Relaxed structures: Fm-3m LiBr(110) on P-6m2 InSe(0001)

4 cells of LiBr(110) on 6 of InSe(0001), with [1-10] along [11-20]; the film is strained by +4.6% and −3.9% in the plane and +0.4% along its normal. The learned potential PET-MAD placed the film on the substrate, for up to three pairs of terminations. DFT then relaxed up to 6 Å on each side of the interface, with the rest of the substrate held and the rest of the film rigid, and the same atoms of each slab alone.

The interface (40 Br, 48 In, 40 Li and 48 Se atoms), relaxed in r2SCAN+rVV10:
176
Lattice="4.026 0 0 0 20.9196 0 0 0 64.8" pbc="T T F"
Se 0.005 0.007 6.767
Se 2.018 3.493 6.767
Se 0.005 6.98 6.767
Se 2.018 10.467 6.767
Se 0.005 13.953 6.767
Se 2.018 17.44 6.767
In 0.005 2.331 8.038
In 2.018 5.817 8.038
In 0.005 9.304 8.038
In 2.018 12.79 8.038
In 0.005 16.277 8.038
In 2.018 19.764 8.038
In 0 2.324 10.828
In 2.013 5.811 10.828
In 0 9.298 10.828
In 2.013 12.784 10.828
In 0 16.271 10.828
In 2.013 19.757 10.828
Se 0 0 12.095
Se 2.013 3.487 12.095
Se 0 6.973 12.095
Se 2.013 10.46 12.095
Se 0 13.946 12.095
Se 2.013 17.433 12.095
Se 2.013 1.162 15.217
Se 0 4.649 15.217
Se 2.013 8.135 15.217
Se 0 11.622 15.217
Se 2.013 15.109 15.217
Se 0 18.595 15.217
In 0 0 16.485
In 2.013 3.487 16.485
In 0 6.973 16.485
In 2.013 10.46 16.485
In 0 13.946 16.485
In 2.013 17.433 16.485
In 0 0 19.273
In 2.013 3.487 19.273
In 0 6.973 19.273
In 2.013 10.46 19.273
In 0 13.946 19.273
In 2.013 17.433 19.273
Se 2.013 1.162 20.541
Se 0 4.649 20.541
Se 2.013 8.135 20.541
Se 0 11.622 20.541
Se 2.013 15.109 20.541
Se 0 18.595 20.541
Se 0 0 23.663
Se 2.013 3.487 23.663
Se 0 6.973 23.663
Se 2.013 10.46 23.663
Se 0 13.946 23.663
Se 2.013 17.433 23.663
In 0 2.324 24.93
In 2.013 5.811 24.93
In 0 9.298 24.93
In 2.013 12.784 24.93
In 0 16.271 24.93
In 2.013 19.757 24.93
In 0 2.324 27.718
In 2.013 5.811 27.718
In 0 9.298 27.718
In 2.013 12.784 27.718
In 0 16.271 27.718
In 2.013 19.757 27.718
Se 0 0 28.986
Se 2.013 3.487 28.986
Se 0 6.973 28.986
Se 2.013 10.46 28.986
Se 0 13.946 28.986
Se 2.013 17.433 28.986
Se 2.013 1.162 32.108
Se 0 4.649 32.108
Se 2.013 8.135 32.108
Se 0 11.622 32.108
Se 2.013 15.109 32.108
Se 0 18.595 32.108
In 4.025 0.002 33.368
In 2.014 3.487 33.39
In 4.023 6.971 33.353
In 2.014 10.463 33.369
In 4.025 13.947 33.387
In 2.016 17.433 33.356
In 3.977 6.967 36.114
In 2.048 17.445 36.12
In 2.025 3.486 36.2
In 2 10.459 36.154
In 4.005 13.947 36.195
In 0.006 20.91 36.154
Se 2.015 1.137 37.448
Se 0.011 4.678 37.444
Se 1.956 8.118 37.365
Se 1.994 15.147 37.431
Se 0.044 18.581 37.388
Se 4.017 11.603 37.452
Br 2.755 3.172 40.641
Br 3.022 8.393 40.719
Br 2.89 13.586 40.66
Br 2.622 18.843 40.654
Li 2.713 0.555 40.96
Li 2.872 5.769 41.021
Li 2.924 11 41.017
Li 2.765 16.206 40.988
Li 0.618 18.847 42.342
Li 0.741 3.154 42.351
Li 0.995 8.387 42.406
Li 0.885 13.607 42.37
Br 0.716 0.544 42.583
Br 0.853 5.765 42.624
Br 0.895 11.002 42.633
Br 0.76 16.225 42.595
Br 2.823 3.15 44.547
Br 2.819 18.845 44.546
Li 2.824 0.539 44.626
Li 2.819 5.763 44.639
Br 2.825 8.381 44.569
Li 2.834 11.004 44.636
Br 2.816 13.621 44.552
Li 2.833 16.233 44.632
Br 0.81 0.54 46.467
Li 0.81 3.155 46.467
Br 0.81 5.77 46.467
Li 0.81 8.384 46.467
Br 0.81 10.999 46.467
Li 0.81 13.614 46.467
Br 0.81 16.229 46.467
Li 0.81 18.844 46.467
Li 2.823 0.54 48.399
Br 2.823 3.155 48.399
Li 2.823 5.77 48.399
Br 2.823 8.384 48.399
Li 2.823 10.999 48.399
Br 2.823 13.614 48.399
Li 2.823 16.229 48.399
Br 2.823 18.844 48.399
Br 0.81 0.54 50.33
Li 0.81 3.155 50.33
Br 0.81 5.77 50.33
Li 0.81 8.384 50.33
Br 0.81 10.999 50.33
Li 0.81 13.614 50.33
Br 0.81 16.229 50.33
Li 0.81 18.844 50.33
Li 2.823 0.54 52.262
Br 2.823 3.155 52.262
Li 2.823 5.77 52.262
Br 2.823 8.384 52.262
Li 2.823 10.999 52.262
Br 2.823 13.614 52.262
Li 2.823 16.229 52.262
Br 2.823 18.844 52.262
Li 0.809 3.16 54.056
Li 0.809 8.39 54.056
Li 0.809 13.62 54.056
Li 0.809 18.85 54.056
Br 0.809 0.543 54.165
Br 0.809 5.773 54.165
Br 0.809 11.003 54.165
Br 0.809 16.233 54.165
Br 2.829 3.155 56.067
Br 2.829 8.385 56.067
Br 2.829 13.615 56.067
Br 2.829 18.845 56.067
Li 2.84 0.542 56.368
Li 2.84 5.772 56.368
Li 2.84 11.002 56.368
Li 2.84 16.232 56.368
Li 0.816 3.156 57.636
Li 0.816 8.386 57.636
Li 0.816 13.615 57.636
Li 0.816 18.845 57.636
Br 0.821 0.539 58.083
Br 0.821 5.769 58.083
Br 0.821 10.999 58.083
Br 0.821 16.229 58.083

The strained slab of Fm-3m LiBr(110) alone (40 Br and 40 Li atoms), relaxed in r2SCAN+rVV10:
80
Lattice="4.026 0 0 0 20.9196 0 0 0 30.72" pbc="T T F"
Br 2.818 3.155 6.642
Br 2.818 8.385 6.642
Br 2.818 13.615 6.642
Br 2.818 18.845 6.642
Li 2.817 0.54 7.088
Li 2.817 5.77 7.088
Li 2.817 11 7.088
Li 2.817 16.23 7.088
Li 0.807 3.157 8.355
Li 0.807 8.387 8.355
Li 0.807 13.617 8.355
Li 0.807 18.847 8.355
Br 0.805 0.54 8.657
Br 0.805 5.77 8.657
Br 0.805 10.999 8.657
Br 0.805 16.229 8.657
Br 2.819 3.155 10.561
Br 2.819 8.384 10.561
Br 2.819 13.614 10.561
Br 2.819 18.844 10.561
Li 2.821 0.543 10.666
Li 2.821 5.773 10.666
Li 2.821 11.003 10.666
Li 2.821 16.233 10.666
Br 0.807 0.54 12.462
Li 0.807 3.155 12.462
Br 0.807 5.77 12.462
Li 0.807 8.385 12.462
Br 0.807 11 12.462
Li 0.807 13.614 12.462
Br 0.807 16.23 12.462
Li 0.807 18.844 12.462
Li 2.82 0.54 14.394
Br 2.82 3.155 14.394
Li 2.82 5.77 14.394
Br 2.82 8.385 14.394
Li 2.82 11 14.394
Br 2.82 13.614 14.394
Li 2.82 16.23 14.394
Br 2.82 18.844 14.394
Br 0.807 0.54 16.326
Li 0.807 3.155 16.326
Br 0.807 5.77 16.326
Li 0.807 8.385 16.326
Br 0.807 11 16.326
Li 0.807 13.614 16.326
Br 0.807 16.23 16.326
Li 0.807 18.844 16.326
Li 2.82 0.54 18.258
Br 2.82 3.155 18.258
Li 2.82 5.77 18.258
Br 2.82 8.385 18.258
Li 2.82 11 18.258
Br 2.82 13.614 18.258
Li 2.82 16.23 18.258
Br 2.82 18.844 18.258
Li 0.807 3.16 20.052
Li 0.807 8.39 20.052
Li 0.807 13.62 20.052
Li 0.807 18.85 20.052
Br 0.806 0.543 20.16
Br 0.806 5.773 20.16
Br 0.806 11.003 20.16
Br 0.806 16.233 20.16
Br 2.826 3.155 22.063
Br 2.826 8.385 22.063
Br 2.826 13.615 22.063
Br 2.826 18.845 22.063
Li 2.838 0.542 22.363
Li 2.838 5.772 22.363
Li 2.838 11.002 22.363
Li 2.838 16.232 22.363
Li 0.813 3.156 23.632
Li 0.813 8.386 23.632
Li 0.813 13.616 23.632
Li 0.813 18.845 23.632
Br 0.819 0.54 24.078
Br 0.819 5.769 24.078
Br 0.819 10.999 24.078
Br 0.819 16.229 24.078
